Relaxed structures from a DFT study of these cases:
- isopropoxodimethylaluminium adsorbed on a full inhibitor layer of butanethiol (bound by BuSH → C4H9* + S* + ½ H2; 2.7 per nm²) on bare W(110)
- the reaction AlMe2(OiPr) → AlC4H10O* + CH3* (AlMe2(OiPr) = isopropoxodimethylaluminium) at a full inhibitor layer of butanethiol (bound by BuSH → C4H9* + S* + ½ H2; 2.7 per nm²) on bare W(110)
- the reaction AlMe2(OiPr) → AlMe(OiPr)* + Me* (AlMe2(OiPr) = isopropoxodimethylaluminium) at a full inhibitor layer of butanethiol (bound by BuSH → C4H9* + S* + ½ H2; 2.7 per nm²) on bare W(110)
- the reaction [S]* + AlMe2(OiPr) → Me* + [S]AlMe(OiPr)* (AlMe2(OiPr) = isopropoxodimethylaluminium) at a full inhibitor layer of butanethiol (bound by BuSH → C4H9* + S* + ½ H2; 2.7 per nm²) on bare W(110)
- isopropoxodimethylaluminium adsorbed on a full inhibitor layer of butanethiol (bound by BuSH → C4H9* + S* + ½ H2; 2.7 per nm²), less one molecule per cell, on bare W(110)
- the reaction AlMe2(OiPr) → AlC4H10O* + CH3* (AlMe2(OiPr) = isopropoxodimethylaluminium) at a full inhibitor layer of butanethiol (bound by BuSH → C4H9* + S* + ½ H2; 2.7 per nm²), less one molecule per cell, on bare W(110)

They can include metastable forms and reference structures, such as a clean host or a free molecule. Learned potentials proposed many of the starting structures, and made any amorphous part.

A slab (AlC17H40OS3W84), relaxed in r2SCAN+rVV10 with the first 42 atoms held:
146
Lattice="12.9382 0 0 -5.9863 11.47 0 0 0 25" pbc="T T F"
W 3.862 0.273 6
W 11.586 0.819 6
W 6.373 1.365 6
W 1.159 1.912 6
W 8.883 2.458 6
W 3.669 3.004 6
W -1.545 3.55 6
W 6.179 4.096 6
W 0.965 4.643 6
W 8.69 5.189 6
W 3.476 5.735 6
W -1.738 6.281 6
W 5.986 6.827 6
W 0.772 7.374 6
W 8.497 7.92 6
W 3.283 8.466 6
W -1.931 9.012 6
W 5.793 9.558 6
W 0.579 10.104 6
W -4.635 10.651 6
W 3.09 11.197 6
W 0 0 8.235
W 7.724 0.546 8.235
W 2.51 1.092 8.235
W 10.235 1.639 8.235
W 5.021 2.185 8.235
W -0.193 2.731 8.235
W 7.531 3.277 8.235
W 2.317 3.823 8.235
W 10.042 4.37 8.235
W 4.828 4.916 8.235
W -0.386 5.462 8.235
W 7.338 6.008 8.235
W 2.124 6.554 8.235
W -3.09 7.101 8.235
W 4.635 7.647 8.235
W -0.579 8.193 8.235
W 7.145 8.739 8.235
W 1.931 9.285 8.235
W -3.283 9.832 8.235
W 4.441 10.378 8.235
W -0.772 10.924 8.235
W -1.549 3.551 10.416
W 5.975 6.836 10.424
W 3.897 0.263 10.476
W 11.594 0.825 10.467
W 6.366 1.349 10.484
W 1.167 1.902 10.462
W 8.875 2.449 10.488
W 3.665 2.994 10.471
W 6.171 4.085 10.49
W 0.973 4.637 10.469
W 8.678 5.195 10.484
W 3.468 5.733 10.481
W -1.747 6.284 10.494
W 0.776 7.368 10.486
W 8.488 7.923 10.471
W 3.276 8.463 10.47
W -1.936 9.014 10.501
W 5.804 9.566 10.462
W 0.587 10.121 10.479
W -4.629 10.66 10.489
W 3.105 11.198 10.462
W 2.582 1.085 12.602
W -0.246 2.792 12.603
W 2.308 3.822 12.642
W 10.053 4.314 12.621
W 4.791 4.919 12.585
W 4.629 7.678 12.649
W -0.562 8.223 12.642
W 7.105 8.697 12.606
W 1.933 9.21 12.635
W 4.472 10.433 12.607
W 0.059 0.032 12.705
W 7.808 0.513 12.702
W 10.278 1.642 12.7
W 7.525 3.255 12.657
W -0.425 5.455 12.659
W 7.28 6.045 12.651
W 2.134 6.533 12.733
W -3.127 7.093 12.7
W -3.321 9.844 12.716
W 5.005 2.234 12.759
W -0.729 10.91 12.773
S 1.246 2.071 14.346
C 9.594 0.327 14.36
S 8.454 4.795 14.376
S -1.414 6.862 14.422
C 2.95 7.824 14.402
C -5.116 9.938 14.356
H 8.474 0.184 14.607
H 10.681 2.28 14.566
H 1.705 5.977 14.668
H 4.039 7.955 14.684
H 2.489 8.823 14.684
H 7.137 9.081 14.652
H -1.051 9.854 14.717
H 4.065 10.813 14.683
H 7.195 10.824 14.68
H -2.938 9.656 14.762
O 5.021 2.308 14.856
Al 6.286 1.005 14.992
C 10.125 1.473 15.196
H 3.489 3.59 15.219
C 2.349 6.731 15.269
C -3.912 9.881 15.29
C -0.687 10.73 15.289
H 5.569 4.874 15.451
H 9.292 2.051 15.594
H 3.148 6.097 15.658
H -3.75 10.866 15.739
H 11.965 0.578 15.836
C 4.313 3.145 15.794
H 8.76 7.832 15.85
H 0.116 10.284 15.887
H -1.506 11.031 15.945
H 0.651 7.844 15.951
C 11.125 1.119 16.284
H -0.843 3.052 16.302
C 5.222 4.253 16.285
C 1.43 7.21 16.385
C -4.05 8.795 16.357
H 3.128 1.495 16.507
H 0.227 5.415 16.469
C 7.229 1.215 16.728
H 6.099 3.845 16.791
H -1.948 8.5 16.792
H 8.032 0.483 16.863
H 7.653 2.205 16.914
C 3.736 2.304 16.914
H 7.96 8.989 16.907
H 10.639 0.431 16.985
C 11.625 2.361 17.007
H 4.683 4.891 16.99
C 0.805 6.05 17.144
H 2.021 7.84 17.06
C -2.875 8.734 17.32
H 6.505 1.021 17.528
H 4.523 1.882 17.542
H 3.093 2.924 17.541
H 10.799 2.888 17.49
H 1.572 5.43 17.616
H -0.576 2.109 17.771
H -2.736 9.687 17.837
H 0.13 6.404 17.926
H -3.035 7.961 18.073

A slab (AlC17H40OS3W84), relaxed in r2SCAN+rVV10 with the first 42 atoms held:
146
Lattice="12.9382 0 0 -5.9863 11.47 0 0 0 25" pbc="T T F"
W 3.862 0.273 6
W 11.586 0.819 6
W 6.373 1.365 6
W 1.159 1.912 6
W 8.883 2.458 6
W 3.669 3.004 6
W -1.545 3.55 6
W 6.179 4.096 6
W 0.965 4.643 6
W 8.69 5.189 6
W 3.476 5.735 6
W -1.738 6.281 6
W 5.986 6.827 6
W 0.772 7.374 6
W 8.497 7.92 6
W 3.283 8.466 6
W -1.931 9.012 6
W 5.793 9.558 6
W 0.579 10.104 6
W -4.635 10.651 6
W 3.09 11.197 6
W 0 0 8.235
W 7.724 0.546 8.235
W 2.51 1.092 8.235
W 10.235 1.639 8.235
W 5.021 2.185 8.235
W -0.193 2.731 8.235
W 7.531 3.277 8.235
W 2.317 3.823 8.235
W 10.042 4.37 8.235
W 4.828 4.916 8.235
W -0.386 5.462 8.235
W 7.338 6.008 8.235
W 2.124 6.554 8.235
W -3.09 7.101 8.235
W 4.635 7.647 8.235
W -0.579 8.193 8.235
W 7.145 8.739 8.235
W 1.931 9.285 8.235
W -3.283 9.832 8.235
W 4.441 10.378 8.235
W -0.772 10.924 8.235
W -1.55 3.552 10.418
W 5.976 6.835 10.426
W 3.897 0.262 10.476
W 11.593 0.826 10.468
W 6.366 1.35 10.484
W 1.166 1.903 10.461
W 8.875 2.45 10.49
W 3.665 2.995 10.471
W 6.171 4.085 10.49
W 0.973 4.637 10.469
W 8.678 5.195 10.486
W 3.469 5.733 10.481
W -1.748 6.283 10.493
W 0.777 7.368 10.487
W 8.487 7.923 10.471
W 3.277 8.463 10.471
W -1.936 9.012 10.499
W 5.804 9.566 10.463
W 0.587 10.121 10.479
W -4.631 10.661 10.485
W 3.105 11.198 10.464
W 2.582 1.089 12.596
W -0.249 2.795 12.602
W 2.309 3.822 12.641
W 10.051 4.317 12.627
W 4.793 4.919 12.585
W -0.562 8.221 12.643
W 7.106 8.695 12.606
W 1.934 9.209 12.635
W 4.473 10.432 12.609
W 0.059 0.034 12.704
W 7.805 0.512 12.704
W 10.276 1.642 12.701
W 7.521 3.253 12.658
W -0.426 5.455 12.659
W 7.282 6.043 12.656
W 2.135 6.532 12.732
W -3.126 7.098 12.698
W 4.631 7.679 12.651
W -3.323 9.844 12.714
W 5.005 2.231 12.763
W -0.725 10.908 12.764
S 1.238 2.059 14.341
C -5.098 9.948 14.345
C 9.592 0.325 14.36
S 8.444 4.775 14.382
S -1.419 6.863 14.424
C 2.951 7.823 14.402
H 8.473 0.183 14.61
H 10.692 2.268 14.575
H 1.713 5.968 14.66
H 4.041 7.956 14.682
H 2.487 8.818 14.687
H 7.179 9.079 14.656
H -2.894 9.757 14.691
H 4.06 10.809 14.682
H 7.198 10.828 14.665
H -1.019 9.818 14.755
O 5.008 2.29 14.861
Al 6.272 0.985 15.002
C 10.131 1.464 15.202
H 3.476 3.573 15.221
C -3.871 9.931 15.243
C 2.356 6.723 15.264
C -0.671 10.696 15.326
H 5.557 4.857 15.451
H 9.301 2.045 15.603
H 3.159 6.089 15.646
H -3.732 10.922 15.686
H 11.962 0.547 15.837
C 4.301 3.129 15.797
H -4.1 7.882 15.833
H 0.153 10.272 15.911
H 0.651 7.818 15.96
H -1.486 10.981 15.996
C 11.127 1.092 16.289
H -0.822 3.015 16.327
C 5.209 4.239 16.286
C -3.914 8.846 16.318
C 1.438 7.188 16.385
H 3.114 1.482 16.513
H 0.245 5.385 16.462
C 7.227 1.224 16.729
H 6.084 3.832 16.795
H -2.929 8.774 16.787
H 8.031 0.495 16.869
H 7.651 2.216 16.898
C 3.724 2.29 16.918
H 6.96 9.177 16.925
H 10.634 0.403 16.983
C 11.637 2.323 17.024
H 4.669 4.879 16.988
C 0.828 6.015 17.139
H 2.026 7.818 17.062
C 7.959 9.136 17.368
H 6.508 1.039 17.536
H 4.511 1.868 17.545
H 3.082 2.912 17.546
H 10.816 2.853 17.512
H 1.605 5.394 17.593
H -0.568 2.055 17.787
H 0.162 6.356 17.933
H -4.795 10.094 17.863
H 7.947 8.359 18.134

A slab (AlC17H40OS3W84), relaxed in r2SCAN+rVV10 with the first 42 atoms held:
146
Lattice="12.9382 0 0 -5.9863 11.47 0 0 0 25" pbc="T T F"
W 3.862 0.273 6
W 11.586 0.819 6
W 6.373 1.365 6
W 1.159 1.912 6
W 8.883 2.458 6
W 3.669 3.004 6
W -1.545 3.55 6
W 6.179 4.096 6
W 0.965 4.643 6
W 8.69 5.189 6
W 3.476 5.735 6
W -1.738 6.281 6
W 5.986 6.827 6
W 0.772 7.374 6
W 8.497 7.92 6
W 3.283 8.466 6
W -1.931 9.012 6
W 5.793 9.558 6
W 0.579 10.104 6
W -4.635 10.651 6
W 3.09 11.197 6
W 0 0 8.235
W 7.724 0.546 8.235
W 2.51 1.092 8.235
W 10.235 1.639 8.235
W 5.021 2.185 8.235
W -0.193 2.731 8.235
W 7.531 3.277 8.235
W 2.317 3.823 8.235
W 10.042 4.37 8.235
W 4.828 4.916 8.235
W -0.386 5.462 8.235
W 7.338 6.008 8.235
W 2.124 6.554 8.235
W -3.09 7.101 8.235
W 4.635 7.647 8.235
W -0.579 8.193 8.235
W 7.145 8.739 8.235
W 1.931 9.285 8.235
W -3.283 9.832 8.235
W 4.441 10.378 8.235
W -0.772 10.924 8.235
W -1.559 3.565 10.44
W 5.984 6.834 10.434
W 3.89 0.263 10.461
W 11.588 0.837 10.474
W 6.369 1.348 10.47
W 1.16 1.91 10.462
W 8.895 2.464 10.502
W 3.671 2.992 10.468
W 6.177 4.089 10.487
W 0.988 4.641 10.452
W 8.686 5.191 10.515
W 3.479 5.729 10.48
W -1.738 6.286 10.482
W 0.773 7.367 10.482
W 8.478 7.933 10.455
W 3.275 8.462 10.478
W -1.928 9.014 10.489
W 5.802 9.57 10.462
W 0.577 10.101 10.495
W -4.639 10.669 10.484
W 3.104 11.2 10.467
W 2.571 1.089 12.594
W -0.238 2.796 12.601
W 2.312 3.812 12.641
W 4.807 4.906 12.577
W -0.366 5.48 12.62
W -3.129 7.192 12.621
W 4.636 7.678 12.649
W 7.104 8.687 12.607
W 1.948 9.196 12.627
W 4.475 10.436 12.61
W 0.053 0.044 12.715
W 7.806 0.499 12.724
W 10.286 1.68 12.712
W 4.988 2.2 12.749
W 7.497 3.196 12.656
W 7.325 6.029 12.69
W 2.139 6.516 12.731
W -0.618 8.225 12.748
W -3.33 9.858 12.704
W -0.728 10.905 12.685
W 10.043 4.408 12.761
S 1.239 2.053 14.348
C -5.085 9.952 14.336
C 9.607 0.3 14.354
S 8.243 4.597 14.44
S -1.773 6.273 14.392
C 2.966 7.765 14.432
H 8.494 0.103 14.601
H 10.608 2.294 14.614
H 1.853 5.808 14.586
H 7.179 9.079 14.63
C -0.407 9.492 14.63
H 4.062 7.89 14.69
H -0.78 10.566 14.737
H 4.109 10.79 14.662
H 7.202 10.825 14.66
H 2.523 8.741 14.76
H -2.912 9.72 14.787
Al 6.57 1.475 14.861
O 4.938 2.228 14.91
H 0.561 9.536 15.133
C 10.106 1.437 15.221
C 2.398 6.61 15.238
H 3.396 3.488 15.303
H -1.109 8.956 15.274
C -3.896 9.917 15.301
H 5.434 4.854 15.433
H 3.222 6.017 15.641
H 9.258 1.969 15.661
H 11.98 0.577 15.8
C 4.256 3.079 15.848
H 0.529 7.451 15.848
H -3.766 10.904 15.754
H 8.747 7.867 15.863
C 11.135 1.08 16.281
H -0.884 3.034 16.326
C 5.152 4.221 16.283
H 0.453 4.981 16.263
C 1.372 6.935 16.311
C -4.071 8.833 16.366
H 3.193 1.384 16.636
C 7.05 0.925 16.699
H 6.071 3.849 16.742
H 7.963 0.33 16.769
H -2.024 8.38 16.942
H 7.92 9.04 16.879
H 10.684 0.359 16.972
C 3.755 2.241 17.009
C 11.617 2.316 17.025
H 4.636 4.843 17.02
C 0.881 5.668 16.998
H 1.821 7.624 17.035
H 6.234 0.304 17.086
H 7.158 1.773 17.382
C -2.943 8.767 17.385
H 10.79 2.812 17.539
H 1.7 5.15 17.505
H 4.583 1.884 17.623
H 3.091 2.839 17.637
H 0.109 5.886 17.737
H -0.56 2.065 17.766
H -2.726 9.753 17.805
H -3.208 8.102 18.208

A slab (AlC17H40OS3W84), relaxed in r2SCAN+rVV10 with the first 42 atoms held:
146
Lattice="12.9382 0 0 -5.9863 11.47 0 0 0 25" pbc="T T F"
W 3.862 0.273 6
W 11.586 0.819 6
W 6.373 1.365 6
W 1.159 1.912 6
W 8.883 2.458 6
W 3.669 3.004 6
W -1.545 3.55 6
W 6.179 4.096 6
W 0.965 4.643 6
W 8.69 5.189 6
W 3.476 5.735 6
W -1.738 6.281 6
W 5.986 6.827 6
W 0.772 7.374 6
W 8.497 7.92 6
W 3.283 8.466 6
W -1.931 9.012 6
W 5.793 9.558 6
W 0.579 10.104 6
W -4.635 10.651 6
W 3.09 11.197 6
W 0 0 8.235
W 7.724 0.546 8.235
W 2.51 1.092 8.235
W 10.235 1.639 8.235
W 5.021 2.185 8.235
W -0.193 2.731 8.235
W 7.531 3.277 8.235
W 2.317 3.823 8.235
W 10.042 4.37 8.235
W 4.828 4.916 8.235
W -0.386 5.462 8.235
W 7.338 6.008 8.235
W 2.124 6.554 8.235
W -3.09 7.101 8.235
W 4.635 7.647 8.235
W -0.579 8.193 8.235
W 7.145 8.739 8.235
W 1.931 9.285 8.235
W -3.283 9.832 8.235
W 4.441 10.378 8.235
W -0.772 10.924 8.235
W -1.56 3.565 10.44
W 5.984 6.834 10.435
W 3.89 0.263 10.462
W 11.586 0.839 10.473
W 6.369 1.348 10.47
W 1.16 1.911 10.461
W 8.893 2.464 10.504
W 3.672 2.992 10.466
W 6.177 4.088 10.487
W 0.987 4.642 10.452
W 8.686 5.191 10.516
W 3.48 5.73 10.479
W -1.738 6.287 10.485
W 0.774 7.366 10.481
W 8.479 7.933 10.455
W 3.276 8.462 10.475
W -1.927 9.014 10.491
W 5.802 9.57 10.462
W 0.575 10.099 10.496
W -4.641 10.669 10.48
W 3.103 11.199 10.466
W 2.566 1.096 12.588
W -0.239 2.795 12.602
W 2.313 3.815 12.64
W 4.807 4.904 12.576
W -0.364 5.479 12.62
W -3.133 7.197 12.626
W 4.636 7.678 12.649
W 7.107 8.684 12.609
W 1.948 9.194 12.621
W 4.473 10.435 12.609
W 0.048 0.041 12.711
W 7.805 0.495 12.726
W 10.284 1.678 12.713
W 7.495 3.192 12.658
W 7.325 6.027 12.69
W 2.141 6.516 12.729
W -3.337 9.863 12.705
W -0.724 10.901 12.686
W 4.986 2.2 12.751
W 10.045 4.408 12.76
W -0.62 8.225 12.763
S 1.243 2.062 14.35
C -5.083 9.966 14.329
C 9.606 0.295 14.354
S 8.244 4.595 14.439
S -1.773 6.266 14.389
C 2.963 7.768 14.43
H 8.493 0.098 14.6
H 10.606 2.287 14.624
H 1.873 5.798 14.58
H 7.222 9.076 14.648
H 7.171 10.824 14.638
H 4.057 7.903 14.688
C -0.457 9.467 14.66
H -2.875 9.955 14.705
H -0.767 10.564 14.74
H 4.106 10.785 14.662
H 2.507 8.74 14.757
Al 6.555 1.449 14.862
O 4.931 2.218 14.911
C 10.106 1.428 15.227
C 2.409 6.606 15.233
H 0.509 9.479 15.169
H 3.393 3.484 15.307
H -1.19 8.977 15.311
C -3.868 10.012 15.252
H 5.437 4.843 15.427
H 3.241 6.021 15.63
H 9.258 1.957 15.67
H -3.815 11.001 15.716
H 11.977 0.557 15.8
H -3.975 7.941 15.805
C 4.254 3.073 15.85
H 0.533 7.423 15.861
H 0.468 4.953 16.237
C 11.136 1.063 16.284
H -0.868 3.009 16.337
C 5.154 4.213 16.279
C 1.382 6.908 16.312
C -3.865 8.908 16.306
H 3.186 1.386 16.65
C 7.036 0.901 16.7
H 6.073 3.839 16.737
H 7.951 0.307 16.767
H -2.892 8.895 16.807
H 6.979 9.077 16.874
H 10.683 0.341 16.974
C 3.757 2.241 17.016
C 11.627 2.292 17.033
H 4.641 4.838 17.015
C 0.906 5.625 16.98
H 1.828 7.59 17.045
H 6.222 0.277 17.086
C 7.969 9.111 17.336
H 7.143 1.748 17.385
H 10.803 2.793 17.548
H 1.736 5.098 17.46
H 4.587 1.88 17.625
H 3.101 2.844 17.647
H 0.147 5.825 17.737
H -0.553 2.032 17.773
H -4.868 10.078 17.836
H 8.001 8.333 18.099
